Relaxed point defects in Na2Ti3O7 (P21/m)

Each is one defect in a periodic cell, named by the atoms that it adds and removes. Nearby atoms may have rearranged, and its site needn't be the most stable one. Unless it was free, the lattice is the bulk crystal's, which may come from another functional.

One Na vacancy (Na39O140Ti60, charge -1), relaxed in r2SCAN:
239
Lattice="-10.8675 3.7848 8.3903 9.1355 11.3545 -0.0141 -7.4035 11.3545 -8.3622" pbc="T T T"
O -0.552 19.873 -8.259
O 1.181 21.768 -7.678
Ti 1.328 19.877 -7.16
Ti -7.783 12.302 -7.106
O -3.446 16.079 -7.119
O -1.513 17.981 -6.739
O -1.519 21.76 -6.749
O -6.029 12.302 -6.59
O -6.07 16.079 -6.548
Ti -1.674 16.087 -6.284
Ti -1.663 19.875 -6.287
Na -4.335 10.479 -5.742
O -8.871 12.301 -5.681
Na -4.348 14.119 -5.747
Na -4.18 17.97 -5.706
O 0.328 19.871 -5.655
O 0.326 16.09 -5.648
O -2.235 23.656 -4.658
O -2.236 12.298 -4.646
O -2.201 16.116 -4.637
O -2.21 19.878 -4.645
Na -6.81 8.519 -4.227
Na -0.614 10.409 -4.185
Na -9.608 14.134 -4.2
Na -0.623 14.2 -4.18
Na -6.806 16.081 -4.221
Na 2.302 16.088 -4.218
Na -0.608 17.987 -4.169
Na -6.822 19.853 -4.21
Na -0.468 21.825 -4.218
O 3.912 14.199 -3.755
O -5.088 10.194 -3.698
O -5.082 14.411 -3.695
O -5.222 17.973 -3.736
O 3.912 17.98 -3.75
O -5.216 21.745 -3.746
Na -3.388 8.589 -2.752
O 1.374 10.408 -2.752
Na -3.254 4.738 -2.679
O -7.736 10.311 -2.711
Na -12.363 12.298 -2.66
Na -3.263 12.295 -2.665
O 1.371 14.199 -2.749
O -7.735 14.293 -2.709
Na -3.375 16.011 -2.745
Na -12.366 16.074 -2.658
O -7.756 17.978 -2.731
O 1.378 17.98 -2.745
Na -3.233 19.875 -2.675
O -7.755 21.756 -2.74
Ti -5.805 10.416 -2.15
Ti -5.771 6.631 -2.089
Ti 3.368 10.409 -2.114
Ti -14.894 14.185 -2.098
Ti -5.802 14.188 -2.149
Ti 3.365 14.197 -2.109
Ti -5.766 17.969 -2.089
Ti -5.76 21.754 -2.1
O -1.349 6.609 -1.851
O -10.483 10.41 -1.834
O -1.369 10.415 -1.848
O -10.484 14.193 -1.832
O -1.37 14.186 -1.846
O -10.491 17.98 -1.828
O -1.352 17.994 -1.84
O 3.219 8.518 -1.669
O -5.901 12.302 -1.666
O 3.209 12.301 -1.673
O 3.214 16.087 -1.661
O -5.915 23.648 -1.661
O -5.915 8.51 -1.622
O -5.912 16.092 -1.617
O -5.919 19.867 -1.646
O -3.986 6.62 -1.27
Ti 0.381 6.623 -1.25
O 5.149 10.41 -1.284
O -13.12 14.189 -1.258
O 5.149 14.194 -1.284
O -13.122 17.977 -1.254
O -3.985 17.981 -1.268
O -3.984 21.76 -1.269
Ti -8.752 10.402 -1.223
O -4.018 10.42 -1.222
Ti 0.365 10.407 -1.25
Ti -8.751 14.203 -1.222
O -4.018 14.179 -1.22
Ti 0.364 14.193 -1.246
Ti -8.756 17.979 -1.226
Ti 0.38 17.979 -1.238
Ti -8.757 21.763 -1.235
O 0.538 4.73 -0.728
O -8.604 8.511 -0.69
O 0.53 8.515 -0.726
O -8.591 12.302 -0.723
O 0.524 12.299 -0.725
O -8.605 16.094 -0.69
O 0.526 16.084 -0.72
O -8.602 19.873 -0.706
O -8.602 23.656 -0.714
Ti -2.516 2.837 -0.273
Ti -2.517 6.629 -0.279
Ti -11.649 10.406 -0.257
Ti -2.542 10.407 -0.269
Ti 6.62 10.418 -0.286
Ti -11.651 14.192 -0.255
Ti -2.542 14.191 -0.267
Ti -2.519 17.972 -0.273
Ti -11.653 21.765 -0.251
O 2.268 6.621 -0.152
O 2.26 10.405 -0.152
Ti -11.656 17.976 -0.248
O -6.876 6.619 -0.122
O -6.876 10.41 -0.119
O -16 14.19 -0.138
O -6.876 14.194 -0.117
O 2.257 14.191 -0.148
O -6.876 17.984 -0.122
O -6.871 21.766 -0.136
O -2.283 4.732 0.118
O -2.29 8.514 0.128
O -11.421 12.3 0.132
O -2.292 12.299 0.136
O 6.85 12.302 0.088
O -11.424 16.086 0.136
O -2.292 16.085 0.132
O -11.425 19.872 0.137
O -2.289 19.869 0.126
Ti 2.496 4.73 0.235
Ti 2.49 8.516 0.244
Ti -6.624 12.302 0.236
Ti 2.481 12.299 0.24
Ti -15.768 16.084 0.238
Ti 2.488 16.083 0.248
Ti -6.638 8.521 0.256
Ti -6.639 16.083 0.261
Ti -6.645 19.873 0.262
Ti -6.639 23.656 0.25
O -0.55 2.834 0.697
O -0.554 6.62 0.694
O -9.693 10.407 0.713
O -0.557 10.404 0.699
O -9.693 14.196 0.713
O -0.559 14.19 0.702
O -9.699 17.984 0.719
O -0.561 17.973 0.706
O -9.695 21.767 0.71
Ti -0.404 4.726 1.216
Ti -9.536 8.511 1.243
Ti -0.408 8.514 1.221
O 3.958 8.514 1.242
Ti -9.529 12.301 1.234
Ti -0.413 12.297 1.224
O 3.954 12.3 1.222
O -14.294 16.084 1.235
Ti -9.54 16.089 1.246
Ti -0.409 16.079 1.227
Ti -9.542 19.875 1.24
O -5.177 4.731 1.256
O -5.176 8.515 1.267
O -14.311 12.309 1.269
O -5.17 12.301 1.257
O -5.178 16.088 1.272
O -5.176 19.876 1.257
O -3.251 2.842 1.627
O -3.242 6.619 1.638
O -3.246 17.98 1.644
O -12.378 10.411 1.651
O -3.243 10.404 1.658
O -12.37 14.193 1.656
O -3.245 14.194 1.66
O -12.375 17.98 1.66
O -7.807 8.513 1.849
O 1.329 8.51 1.822
O -7.799 12.3 1.829
O 1.325 12.294 1.822
O 1.326 16.077 1.829
O -7.807 19.879 1.842
O -7.803 23.661 1.828
O -7.811 16.09 1.851
Ti -3.395 4.727 2.089
Ti -3.398 8.51 2.09
Ti -12.535 12.305 2.103
Ti -3.399 12.299 2.093
Ti 5.733 12.302 2.065
Ti -12.547 16.085 2.103
Ti -3.399 16.088 2.094
Ti -3.397 19.873 2.088
Na 3.23 14.188 2.642
O -1.402 4.728 2.722
Na -5.918 6.627 2.651
O -10.545 8.517 2.746
O -1.403 8.506 2.73
Na -5.914 10.42 2.654
Na 3.232 10.416 2.652
O -10.534 12.304 2.734
O -1.405 12.295 2.734
Na -5.917 14.189 2.658
O -10.551 16.087 2.744
O -1.405 16.084 2.735
Na -5.917 17.984 2.669
Na -5.914 21.779 2.672
O -3.941 4.73 3.732
O -13.084 8.517 3.746
O -3.94 8.507 3.737
O -13.064 12.277 3.75
O -3.946 12.3 3.739
O -3.94 16.093 3.742
Na 0.578 12.281 4.147
Na -8.555 4.723 4.17
Na -2.331 6.618 4.195
Na -8.561 8.521 4.17
Na -11.469 10.416 4.206
Na -2.336 10.404 4.192
Na -8.553 12.307 4.159
Na -2.328 14.191 4.192
Na -8.574 16.091 4.179
Na -2.326 17.981 4.188
O -6.943 6.633 4.621
O -6.94 10.417 4.628
O -6.951 14.196 4.63
O 2.19 14.175 4.605
O -9.483 6.63 5.63
O -9.481 10.413 5.635
O -0.35 14.184 5.616
Na -4.971 8.514 5.706
Na -4.973 12.299 5.708
Na -4.982 16.086 5.703
Ti -7.491 6.625 6.265
Ti -7.493 10.413 6.272
O -12.218 6.631 6.535
O -3.087 10.408 6.525
O -3.084 14.188 6.521
O -7.644 4.728 6.684
O -7.644 8.52 6.713
Ti -10.485 6.619 7.136
O -5.717 10.411 7.111
Ti -1.35 14.197 7.122
O -10.331 4.731 7.651
O -8.594 6.625 8.224

Na in place of one Ti atom (Na41O140Ti59, charge -3), relaxed in r2SCAN:
240
Lattice="-10.8675 3.7848 8.3903 9.1355 11.3545 -0.0141 -7.4035 11.3545 -8.3622" pbc="T T T"
O -0.532 19.859 -8.238
O 1.208 21.748 -7.652
Ti 1.366 19.862 -7.152
Ti -7.7 12.298 -7.087
O -3.429 16.076 -7.097
O -1.487 17.975 -6.735
O -1.491 21.748 -6.717
O -3.422 12.293 -6.499
O -6.058 16.099 -6.515
Ti -1.692 16.073 -6.263
Ti -1.629 19.865 -6.28
O -6.206 12.294 -6.24
Na -4.648 10.504 -5.894
Na -4.65 14.081 -5.886
Na -4.152 17.933 -5.698
O -8.875 12.295 -5.617
O 0.381 16.107 -5.607
O 0.355 19.846 -5.641
O -2.171 16.191 -4.605
O -2.175 19.871 -4.627
O -2.257 23.638 -4.64
O -1.796 12.305 -4.352
Na -6.826 8.488 -4.188
Na -0.488 10.419 -4.166
Na -0.49 14.194 -4.164
Na -6.84 16.1 -4.179
Na 2.353 16.077 -4.2
Na -0.576 17.966 -4.183
Na -6.799 19.86 -4.192
Na -0.598 21.744 -4.179
Na -6.967 12.291 -4.09
Na -9.753 14.175 -4.129
O -5.188 10.338 -3.715
O -5.199 14.235 -3.722
O 3.953 14.216 -3.726
O -5.21 17.974 -3.737
O 3.934 17.968 -3.731
O -5.189 21.683 -3.744
Na -3.288 12.302 -2.765
Na -3.214 8.548 -2.672
O -7.741 10.398 -2.727
O 1.417 10.404 -2.712
Na -12.469 12.351 -2.667
O -7.755 14.178 -2.721
O 1.42 14.232 -2.706
Na -3.275 16.046 -2.699
O -7.745 17.973 -2.717
O 1.405 17.977 -2.722
Na -3.252 19.859 -2.676
O -7.734 21.731 -2.738
Na -3.173 4.735 -2.626
Na -12.348 16.083 -2.586
Ti -5.733 6.622 -2.065
Ti -5.74 10.394 -2.08
Ti 3.424 10.416 -2.075
Ti -14.871 14.207 -2.103
Ti -5.76 14.193 -2.088
Ti 3.423 14.208 -2.07
Ti -5.763 17.967 -2.09
Ti -5.745 21.729 -2.098
O -1.321 2.884 -1.803
O -1.343 6.649 -1.812
O -10.465 10.4 -1.824
O -1.33 10.369 -1.8
O -10.494 14.215 -1.792
O -1.326 14.256 -1.799
O -10.492 17.94 -1.792
O -1.327 17.986 -1.819
O -5.904 12.291 -1.662
O -5.896 16.079 -1.66
O -5.858 23.59 -1.667
O -5.899 8.51 -1.619
O 3.243 8.542 -1.623
O 3.249 12.314 -1.646
O 3.245 16.098 -1.619
O -5.892 19.841 -1.636
O 5.189 10.399 -1.272
O -3.968 14.184 -1.251
O 5.183 14.224 -1.259
O -3.964 17.961 -1.258
O -3.957 21.727 -1.259
O -3.962 6.639 -1.237
Ti 0.406 6.634 -1.223
Ti -8.741 10.411 -1.216
O -3.965 10.418 -1.243
Ti 0.412 10.416 -1.218
O -13.129 14.217 -1.152
Ti -8.764 14.201 -1.205
Ti 0.412 14.205 -1.212
O -13.128 17.949 -1.152
Ti -8.762 17.959 -1.203
Ti 0.404 17.982 -1.217
Ti -8.734 21.746 -1.223
O 0.53 4.771 -0.702
O -8.577 8.515 -0.688
O 0.55 8.534 -0.682
O -8.579 12.295 -0.702
O 0.544 12.313 -0.702
O -8.558 16.075 -0.709
O 0.562 16.097 -0.675
O -8.583 19.847 -0.694
O -8.595 23.616 -0.706
Ti -2.456 2.833 -0.257
Ti -2.489 10.417 -0.252
Ti 6.683 10.416 -0.281
Ti -2.496 14.198 -0.259
Ti -2.503 17.973 -0.254
Ti -2.49 6.631 -0.233
Ti -11.636 10.409 -0.237
O -16.003 14.075 -0.217
Ti -11.655 14.206 -0.16
Ti -11.653 17.955 -0.157
Ti -11.625 21.755 -0.231
O -6.846 6.631 -0.095
O 2.272 6.658 -0.141
O -6.847 10.408 -0.118
O 2.286 10.42 -0.12
O -6.836 14.183 -0.126
O 2.291 14.205 -0.109
O -6.839 17.965 -0.12
O -6.857 21.724 -0.146
O -2.261 12.311 0.149
O 6.809 12.304 0.09
O -2.265 19.864 0.142
O -2.277 4.75 0.16
Ti 2.523 4.729 0.205
O -2.277 8.529 0.167
O -11.403 12.294 0.164
Na -15.544 16.087 0.223
O -11.392 16.078 0.247
O -2.265 16.09 0.162
O -11.404 19.859 0.167
Ti -6.611 23.653 0.206
Ti -6.623 8.524 0.292
Ti 2.511 8.521 0.278
Ti -6.624 12.304 0.271
Ti 2.525 12.305 0.272
Ti -6.615 16.081 0.278
Ti 2.517 16.093 0.294
Ti -6.635 19.86 0.274
O -0.53 2.855 0.735
O -0.547 6.646 0.732
O -9.672 10.401 0.722
O -0.538 10.421 0.737
O -9.65 14.178 0.738
O -0.529 14.201 0.741
O -9.653 17.971 0.74
O -0.535 17.98 0.73
O -9.673 21.744 0.72
Ti -0.369 4.736 1.238
O 3.99 12.302 1.234
O -5.116 16.081 1.248
O -5.152 4.745 1.296
Ti -9.526 8.517 1.26
O -5.154 8.533 1.29
Ti -0.382 8.526 1.251
O 3.977 8.511 1.275
O -14.292 12.297 1.284
Ti -9.527 12.293 1.268
O -5.146 12.308 1.266
Ti -0.378 12.308 1.253
Ti -9.509 16.077 1.306
Ti -0.382 16.09 1.259
Ti -9.531 19.864 1.269
O -5.158 19.863 1.277
O -3.231 2.851 1.679
O -3.231 6.637 1.686
O -12.353 10.397 1.655
O -3.221 10.42 1.676
O -12.283 14.166 1.737
O -3.212 14.197 1.674
O -12.287 17.994 1.735
O -3.218 17.981 1.666
O -7.77 12.291 1.847
O 1.354 12.297 1.849
O -7.706 16.072 1.839
O -7.782 23.633 1.846
O -7.788 8.533 1.859
O 1.345 8.524 1.86
O 1.349 16.099 1.876
O -7.779 19.859 1.855
Ti -3.354 4.725 2.127
Ti -3.366 8.526 2.122
Ti -12.561 12.308 2.124
Ti -3.372 12.31 2.11
Ti 5.81 12.293 2.107
Ti -3.373 16.09 2.116
Ti -3.388 19.877 2.104
Ti -12.614 16.083 2.283
Na -5.85 6.649 2.701
Na -5.879 10.434 2.691
Na 3.316 10.437 2.693
Na 3.324 14.146 2.683
Na -5.902 14.212 2.678
Na -5.911 17.973 2.672
Na -5.924 21.804 2.67
O -1.39 4.754 2.754
O -10.517 8.519 2.765
O -1.387 8.528 2.762
O -10.48 12.26 2.779
O -1.384 12.301 2.758
O -1.385 16.09 2.764
O -10.28 16.074 2.858
O -3.931 4.728 3.771
O -13.051 8.518 3.77
O -3.919 8.533 3.768
O -13.032 12.196 3.784
O -3.925 12.305 3.756
O -3.935 16.089 3.762
Na -8.563 4.732 4.204
Na -2.329 6.632 4.234
Na -8.521 8.555 4.2
Na -11.443 10.436 4.228
Na -2.323 10.416 4.229
Na -8.534 12.328 4.196
Na 0.631 12.277 4.174
Na -8.44 16.092 4.21
Na -2.31 18.001 4.246
Na -2.315 14.18 4.251
O -6.858 6.875 4.649
O -6.934 10.489 4.64
O 2.279 13.957 4.629
O -6.92 14.204 4.658
O -9.468 6.636 5.623
O -0.327 14.188 5.602
Na -5.028 8.457 5.72
O -9.474 10.443 5.655
Na -4.909 12.299 5.75
Na -4.917 16.087 5.773
O -7.502 4.734 6.341
Ti -7.465 6.616 6.265
Ti -7.462 10.443 6.294
O -3.065 10.388 6.536
O -3.047 14.157 6.562
O -7.595 8.582 6.724
O -5.683 10.432 7.118
Ti -10.393 6.587 7.183
Ti -1.255 14.228 7.165
O -10.39 4.733 7.674
O -8.607 6.741 8.149
